Relaxed surfaces of NiCu (R-3m)

Miller indices refer to the conventional cell with roughly a = 2.5 Å, c = 24.4 Å. A slab's termination, or an adsorbate's site, needn't be the most stable one. Unless it was free, the lattice is the bulk crystal's, which may come from another functional.

A (0001) slab (4 Cu and 4 Ni atoms), relaxed in r2SCAN:
8
Lattice="2.4881 0 0 -1.2441 2.1548 0 0 0 28.3793" pbc="T T F"
Cu 0 1.437 7.083
Ni 1.244 0.718 9.123
Ni 0 0 11.092
Cu 0 1.437 13.147
Cu 1.244 0.718 15.233
Ni 0 0 17.288
Ni 0 1.437 19.257
Cu 1.244 0.718 21.297

A (0001) slab with C added as an adsorbate (1 C, 28 Cu and 28 Ni atoms, net moment 0.2 μB), relaxed in r2SCAN with the first 28 atoms held:
57
Lattice="-1.2441 6.4643 0 -6.2203 2.1548 0 0 0 28.3793" pbc="T T F"
Cu -2.488 1.437 5.833
Cu -6.22 3.591 5.833
Cu -3.732 3.591 5.833
Cu -1.244 3.591 5.833
Cu -4.976 5.746 5.833
Cu -2.488 5.746 5.833
Cu -6.22 7.901 5.833
Ni -1.244 0.718 7.873
Ni -4.976 2.873 7.873
Ni -2.488 2.873 7.873
Ni -6.22 5.028 7.873
Ni -3.732 5.028 7.873
Ni -1.244 5.028 7.873
Ni -4.976 7.183 7.873
Ni 0 0 9.842
Ni -3.732 2.155 9.842
Ni -1.244 2.155 9.842
Ni -4.976 4.31 9.842
Ni -2.488 4.31 9.842
Ni -6.22 6.464 9.842
Ni -3.732 6.464 9.842
Cu -2.488 1.437 11.897
Cu -6.22 3.591 11.897
Cu -3.732 3.591 11.897
Cu -1.244 3.591 11.897
Cu -4.976 5.746 11.897
Cu -2.488 5.746 11.897
Cu -6.22 7.901 11.897
Cu -1.239 0.728 13.988
Cu -4.976 2.875 13.989
Cu -2.484 2.88 13.994
Cu -6.218 5.035 13.98
Cu -3.73 5.031 13.98
Cu -1.247 5.039 13.99
Cu -4.975 7.189 13.976
Ni -3.731 2.153 16.045
Ni -4.972 4.314 16.031
Ni -6.225 6.482 16.032
Ni -3.73 6.477 16.022
Ni -0.005 0.022 16.079
Ni -1.221 2.173 16.051
Ni -2.492 4.331 16.057
Ni -2.446 1.446 17.971
Ni -3.734 3.552 17.987
Ni -1.248 3.621 18.008
Ni -4.989 5.762 17.968
Ni -2.542 5.778 18.038
Ni -6.228 7.879 18.027
Ni -6.146 3.642 18.078
Cu -1.047 0.889 20.05
Cu -2.511 2.835 20.013
Cu -3.998 4.774 19.994
Cu -4.586 7.066 20.05
Cu -1.683 5.054 20.149
Cu -4.929 2.545 20.243
Cu -6.31 5.301 20.198
C -6.223 7.147 20.805

A (0001) slab with C added as an adsorbate (1 C, 28 Cu and 28 Ni atoms), relaxed in r2SCAN with the first 28 atoms held:
57
Lattice="-1.2441 6.4643 0 -6.2203 2.1548 0 0 0 28.3793" pbc="T T F"
Cu -2.488 1.437 5.833
Cu -6.22 3.591 5.833
Cu -3.732 3.591 5.833
Cu -1.244 3.591 5.833
Cu -4.976 5.746 5.833
Cu -2.488 5.746 5.833
Cu -6.22 7.901 5.833
Ni -1.244 0.718 7.873
Ni -4.976 2.873 7.873
Ni -2.488 2.873 7.873
Ni -6.22 5.028 7.873
Ni -3.732 5.028 7.873
Ni -1.244 5.028 7.873
Ni -4.976 7.183 7.873
Ni 0 0 9.842
Ni -3.732 2.155 9.842
Ni -1.244 2.155 9.842
Ni -4.976 4.31 9.842
Ni -2.488 4.31 9.842
Ni -6.22 6.464 9.842
Ni -3.732 6.464 9.842
Cu -2.488 1.437 11.897
Cu -6.22 3.591 11.897
Cu -3.732 3.591 11.897
Cu -1.244 3.591 11.897
Cu -4.976 5.746 11.897
Cu -2.488 5.746 11.897
Cu -6.22 7.901 11.897
Cu -1.245 0.718 13.983
Cu -4.976 2.874 13.983
Cu -2.488 2.873 13.983
Cu -6.219 5.027 13.987
Cu -3.732 5.029 13.987
Cu -1.243 5.027 13.983
Cu -4.977 7.182 13.987
Ni 0 0 16.035
Ni -3.73 2.157 16.039
Ni -1.247 2.155 16.039
Ni -4.971 4.312 16.048
Ni -2.487 4.307 16.039
Ni -6.221 6.459 16.048
Ni -3.737 6.468 16.048
Ni -2.489 1.433 18.011
Ni -6.222 3.58 18.001
Ni -3.735 3.594 18.011
Ni -1.241 3.592 18.011
Ni -4.976 5.746 18.02
Ni -2.478 5.75 18.001
Ni -6.229 7.908 18.001
Cu -2.488 2.873 20.024
Cu -6.209 5.007 20.046
Cu -3.719 5.048 20.046
Cu -5 7.184 20.046
Cu -1.31 0.749 20.1
Cu -4.916 2.915 20.1
Cu -1.238 4.955 20.1
C 0 0 21.125

A (0001) slab with C added as an adsorbate (1 C, 28 Cu and 28 Ni atoms), relaxed in r2SCAN with the first 28 atoms held:
57
Lattice="-1.2441 6.4643 0 -6.2203 2.1548 0 0 0 28.3793" pbc="T T F"
Cu -2.488 1.437 5.833
Cu -6.22 3.591 5.833
Cu -3.732 3.591 5.833
Cu -1.244 3.591 5.833
Cu -4.976 5.746 5.833
Cu -2.488 5.746 5.833
Cu -6.22 7.901 5.833
Ni -1.244 0.718 7.873
Ni -4.976 2.873 7.873
Ni -2.488 2.873 7.873
Ni -6.22 5.028 7.873
Ni -3.732 5.028 7.873
Ni -1.244 5.028 7.873
Ni -4.976 7.183 7.873
Ni 0 0 9.842
Ni -3.732 2.155 9.842
Ni -1.244 2.155 9.842
Ni -4.976 4.31 9.842
Ni -2.488 4.31 9.842
Ni -6.22 6.464 9.842
Ni -3.732 6.464 9.842
Cu -2.488 1.437 11.897
Cu -6.22 3.591 11.897
Cu -3.732 3.591 11.897
Cu -1.244 3.591 11.897
Cu -4.976 5.746 11.897
Cu -2.488 5.746 11.897
Cu -6.22 7.901 11.897
Cu -1.244 0.718 13.986
Cu -4.976 2.873 13.986
Cu -2.488 2.874 13.984
Cu -6.22 5.028 13.986
Cu -3.731 5.027 13.984
Cu -1.245 5.027 13.984
Cu -4.976 7.183 13.984
Ni -3.732 2.157 16.039
Ni -1.247 2.156 16.047
Ni -4.973 4.311 16.047
Ni -2.488 4.31 16.041
Ni -6.222 6.463 16.039
Ni -3.73 6.463 16.039
Ni -1.244 6.461 16.047
Ni -2.486 1.432 18.005
Ni -6.22 3.591 18
Ni -3.727 3.581 18.013
Ni -1.237 3.601 18.013
Ni -4.982 5.746 18.005
Ni -2.5 5.747 18.013
Ni -6.218 7.905 18.005
Cu -2.464 2.874 20.042
Cu -3.744 5.007 20.042
Cu -1.256 5.048 20.042
Cu -4.976 7.183 20.025
Cu -1.309 0.675 20.105
Cu -4.906 2.838 20.105
Cu -6.225 5.105 20.105
C -6.22 3.591 21.124

A (0001) slab (28 Cu and 28 Ni atoms), relaxed in r2SCAN with the first 28 atoms held:
56
Lattice="-1.2441 6.4643 0 -6.2203 2.1548 0 0 0 28.3793" pbc="T T F"
Cu -2.488 1.437 5.833
Cu -6.22 3.591 5.833
Cu -3.732 3.591 5.833
Cu -1.244 3.591 5.833
Cu -4.976 5.746 5.833
Cu -2.488 5.746 5.833
Cu -6.22 7.901 5.833
Ni -1.244 0.718 7.873
Ni -4.976 2.873 7.873
Ni -2.488 2.873 7.873
Ni -6.22 5.028 7.873
Ni -3.732 5.028 7.873
Ni -1.244 5.028 7.873
Ni -4.976 7.183 7.873
Ni 0 0 9.842
Ni -3.732 2.155 9.842
Ni -1.244 2.155 9.842
Ni -4.976 4.31 9.842
Ni -2.488 4.31 9.842
Ni -6.22 6.464 9.842
Ni -3.732 6.464 9.842
Cu -2.488 1.437 11.897
Cu -6.22 3.591 11.897
Cu -3.732 3.591 11.897
Cu -1.244 3.591 11.897
Cu -4.976 5.746 11.897
Cu -2.488 5.746 11.897
Cu -6.22 7.901 11.897
Cu -1.245 0.718 13.988
Cu -4.978 2.872 13.988
Cu -2.489 2.872 13.989
Cu -6.222 5.027 13.989
Cu -3.733 5.027 13.988
Cu -1.246 5.027 13.989
Cu -4.978 7.182 13.989
Ni -3.735 2.153 16.043
Ni -1.246 2.153 16.044
Ni -4.978 4.308 16.042
Ni -2.491 4.308 16.044
Ni -6.223 6.462 16.043
Ni -3.734 6.463 16.043
Ni -1.247 6.463 16.042
Ni -2.492 1.433 18.011
Ni -6.223 3.588 18.016
Ni -3.737 3.587 18.011
Ni -1.248 3.589 18.012
Ni -4.98 5.742 18.013
Ni -2.492 5.744 18.013
Ni -6.225 7.897 18.014
Cu -1.252 0.712 20.055
Cu -4.981 2.867 20.054
Cu -2.493 2.868 20.054
Cu -6.226 5.023 20.054
Cu -3.736 5.024 20.054
Cu -1.248 5.023 20.055
Cu -4.984 7.178 20.053

A (0001) slab with CH3 added as an adsorbate (1 C, 28 Cu, 3 H and 28 Ni atoms, net moment 0.1 μB), relaxed in r2SCAN with the first 28 atoms held:
60
Lattice="-1.2441 6.4643 0 -6.2203 2.1548 0 0 0 28.3793" pbc="T T F"
Cu -2.488 1.437 5.833
Cu -6.22 3.591 5.833
Cu -3.732 3.591 5.833
Cu -1.244 3.591 5.833
Cu -4.976 5.746 5.833
Cu -2.488 5.746 5.833
Cu -6.22 7.901 5.833
Ni -1.244 0.718 7.873
Ni -4.976 2.873 7.873
Ni -2.488 2.873 7.873
Ni -6.22 5.028 7.873
Ni -3.732 5.028 7.873
Ni -1.244 5.028 7.873
Ni -4.976 7.183 7.873
Ni 0 0 9.842
Ni -3.732 2.155 9.842
Ni -1.244 2.155 9.842
Ni -4.976 4.31 9.842
Ni -2.488 4.31 9.842
Ni -6.22 6.464 9.842
Ni -3.732 6.464 9.842
Cu -2.488 1.437 11.897
Cu -6.22 3.591 11.897
Cu -3.732 3.591 11.897
Cu -1.244 3.591 11.897
Cu -4.976 5.746 11.897
Cu -2.488 5.746 11.897
Cu -6.22 7.901 11.897
Cu -1.243 0.72 13.983
Cu -4.975 2.871 13.983
Cu -2.488 2.873 13.987
Cu -6.22 5.027 13.983
Cu -3.731 5.028 13.983
Cu -1.246 5.027 13.983
Cu -4.977 7.183 13.983
Ni 0 0 16.036
Ni -3.726 2.153 16.044
Ni -1.246 2.161 16.044
Ni -4.973 4.307 16.032
Ni -2.493 4.305 16.044
Ni -6.224 6.463 16.032
Ni -3.731 6.468 16.032
Ni -2.464 1.428 18.027
Ni -6.219 3.59 17.992
Ni -3.751 3.575 18.027
Ni -1.249 3.616 18.027
Ni -4.976 5.746 17.985
Ni -2.487 5.748 17.992
Ni -6.222 7.901 17.992
Cu -2.488 2.873 20.035
Cu -3.754 5.014 20.007
Cu -6.222 5.054 20.007
Cu -4.953 7.171 20.007
Cu -1.234 0.717 20.096
Cu -4.983 2.865 20.096
Cu -1.248 5.038 20.096
C 0 0 21.78
H -0.872 0.517 22.204
H -5.336 2.651 22.204
H -1.256 5.451 22.204

A (0001) slab with CH3 added as an adsorbate (1 C, 28 Cu, 3 H and 28 Ni atoms), relaxed in r2SCAN with the first 28 atoms held:
60
Lattice="-1.2441 6.4643 0 -6.2203 2.1548 0 0 0 28.3793" pbc="T T F"
Cu -2.488 1.437 5.833
Cu -6.22 3.591 5.833
Cu -3.732 3.591 5.833
Cu -1.244 3.591 5.833
Cu -4.976 5.746 5.833
Cu -2.488 5.746 5.833
Cu -6.22 7.901 5.833
Ni -1.244 0.718 7.873
Ni -4.976 2.873 7.873
Ni -2.488 2.873 7.873
Ni -6.22 5.028 7.873
Ni -3.732 5.028 7.873
Ni -1.244 5.028 7.873
Ni -4.976 7.183 7.873
Ni 0 0 9.842
Ni -3.732 2.155 9.842
Ni -1.244 2.155 9.842
Ni -4.976 4.31 9.842
Ni -2.488 4.31 9.842
Ni -6.22 6.464 9.842
Ni -3.732 6.464 9.842
Cu -2.488 1.437 11.897
Cu -6.22 3.591 11.897
Cu -3.732 3.591 11.897
Cu -1.244 3.591 11.897
Cu -4.976 5.746 11.897
Cu -2.488 5.746 11.897
Cu -6.22 7.901 11.897
Cu -1.245 0.719 13.985
Cu -4.977 2.873 13.984
Cu -2.488 2.872 13.985
Cu -6.22 5.028 13.984
Cu -3.732 5.027 13.984
Cu -1.244 5.028 13.985
Cu -4.976 7.183 13.985
Ni -3.736 2.158 16.041
Ni -1.239 2.156 16.041
Ni -4.976 4.31 16.039
Ni -2.487 4.314 16.038
Ni -6.225 6.463 16.038
Ni -3.733 6.459 16.041
Ni -7.461 8.616 16.038
Ni -2.488 1.437 17.991
Ni -6.234 3.585 18.004
Ni -3.72 3.583 18.004
Ni -1.259 3.585 18.013
Ni -4.975 5.761 18.004
Ni -2.486 5.762 18.013
Ni -6.208 7.891 18.013
Cu -5.007 2.883 20.009
Cu -6.196 5.049 20.009
Cu -3.726 4.996 20.009
Cu -1.244 5.028 20.019
Cu -1.261 0.726 20.101
Cu -2.486 2.854 20.101
Cu -4.961 7.194 20.101
C -2.488 1.437 21.799
H -1.61 0.928 22.22
H -2.487 2.451 22.22
H -4.611 7.395 22.22
